Relaxed crystal structures

CsRuBr6 (F-43m), relaxed in r2SCAN:
{"group": "F-43m", "cell": {"a": 10.664}, "sites": [["Cs", "4a", 0, 0, 0], ["Ru", "4c", 0.25, 0.25, 0.25], ["Br", "24g", 0.0178, 0.25, 0.25]]}

CsVBr3 (P63/mmc), relaxed in r2SCAN:
{"group": "P6_3/mmc", "cell": {"a": 7.659, "c": 6.318}, "sites": [["Cs", "2d", "1/3", "2/3", 0.75], ["V", "2a", 0, 0, 0], ["Br", "6h", 0.1595, 0.319, 0.25]]}

Cs3Mo2Br9 (R3m), relaxed in r2SCAN:
{"group": "R3m", "cell": {"a": 7.698, "c": 28.326}, "sites": [["Cs", "3a", 0, 0, 0.6667], ["Cs", "3a", 0, 0, 0.4543], ["Cs", "3a", 0, 0, 0.2141], ["Mo", "3a", 0, 0, 0.0523], ["Mo", "3a", 0, 0, 0.9461], ["Br", "9b", 0.1639, 0.8361, -0.0007], ["Br", "9b", 0.8421, 0.1579, 0.104], ["Br", "9b", 0.8404, 0.1596, 0.8955]]}

Cs3Mo2Br9 (R3m), relaxed in r2SCAN:
{"group": "R3m", "cell": {"a": 7.665, "c": 29.134}, "sites": [["Cs", "3a", 0, 0, 0.6667], ["Cs", "3a", 0, 0, 0.4533], ["Cs", "3a", 0, 0, 0.214], ["Mo", "3a", 0, 0, 0.0587], ["Mo", "3a", 0, 0, 0.9395], ["Br", "9b", 0.1553, 0.8447, -0.0008], ["Br", "9b", 0.8392, 0.1608, 0.1063], ["Br", "9b", 0.837, 0.163, 0.8935]]}

CsScBr3 (P63/mmc), relaxed in r2SCAN:
{"group": "P6_3/mmc", "cell": {"a": 7.876, "c": 6.19}, "sites": [["Cs", "2d", "1/3", "2/3", 0.75], ["Sc", "2a", 0, 0, 0], ["Br", "6h", 0.1659, 0.3318, 0.25]]}

Cs3W2Br9 (R3m), relaxed in r2SCAN:
{"group": "R3m", "cell": {"a": 7.778, "c": 27.45}, "sites": [["Cs", "3a", 0, 0, 0.6667], ["Cs", "3a", 0, 0, 0.4544], ["Cs", "3a", 0, 0, 0.2145], ["W", "3a", 0, 0, 0.0471], ["W", "3a", 0, 0, 0.9511], ["Br", "9b", 0.17, 0.83, -0.0007], ["Br", "9b", 0.8445, 0.1555, 0.1016], ["Br", "9b", 0.8431, 0.1569, 0.8976]]}

CsTiBr3 (Cmcm), relaxed in r2SCAN:
{"group": "Cmcm", "cell": {"a": 7.687, "b": 13.458, "c": 6.341}, "sites": [["Cs", "4c", 0, 0.3328, 0.75], ["Ti", "4a", 0, 0, 0], ["Br", "4c", 0, 0.1621, 0.25], ["Br", "8g", 0.2448, 0.9202, 0.25]]}

RuOBr2 (Immm), relaxed in r2SCAN:
{"group": "Immm", "cell": {"a": 3.684, "b": 3.722, "c": 12.691}, "sites": [["Ru", "2a", 0, 0, 0], ["O", "2b", 0.5, 0, 0], ["Br", "4j", 0.5, 0, 0.3637]]}

CsNbBr3 (P63/mmc), relaxed in r2SCAN:
{"group": "P6_3/mmc", "cell": {"a": 7.87, "c": 6.095}, "sites": [["Cs", "2d", "1/3", "2/3", 0.75], ["Nb", "2a", 0, 0, 0], ["Br", "6h", 0.1664, 0.3328, 0.25]]}

CsRuOBr4 (P42/mmc), relaxed in r2SCAN:
{"group": "P4_2/mmc", "cell": {"a": 8.971, "c": 7.257}, "sites": [["Cs", "2c", 0, 0.5, 0], ["Ru", "2e", 0, 0, 0.25], ["O", "2a", 0, 0, 0], ["Br", "8n", 0.1984, 0.1984, 0.25]]}

CsReBr4 (P4/mmm), relaxed in r2SCAN:
{"group": "P4/mmm", "cell": {"a": 8.303, "c": 7.844}, "sites": [["Cs", "2e", 0, 0.5, 0.5], ["Re", "2g", 0, 0, 0.1428], ["Br", "8r", 0.2056, 0.2056, 0.2206]]}

CsRuO3 (P63/mmc), relaxed in r2SCAN:
{"group": "P6_3/mmc", "cell": {"a": 6.407, "c": 5.085}, "sites": [["Cs", "2d", "1/3", "2/3", 0.75], ["Ru", "2a", 0, 0, 0], ["O", "6h", 0.134, 0.268, 0.25]]}

CsRuO3 (P63/mmc), relaxed in r2SCAN:
{"group": "P6_3/mmc", "cell": {"a": 6.418, "c": 5.24}, "sites": [["Cs", "2d", "1/3", "2/3", 0.75], ["Ru", "2a", 0, 0, 0], ["O", "6h", 0.1327, 0.2654, 0.25]]}

CsRuO3 (Pmmn), relaxed in r2SCAN:
{"group": "Pmmn", "origin": 2, "cell": {"a": 5.065, "b": 6.41, "c": 11.094}, "sites": [["Cs", "2a", 0.25, 0.25, 0.085], ["Cs", "2b", 0.25, 0.75, 0.5818], ["Ru", "4f", 0.0113, 0.25, 0.7497], ["O", "2a", 0.25, 0.25, 0.6112], ["O", "2b", 0.25, 0.75, 0.1207], ["O", "4e", 0.25, 0.0425, 0.8189], ["O", "4e", 0.25, 0.5556, 0.3152]]}
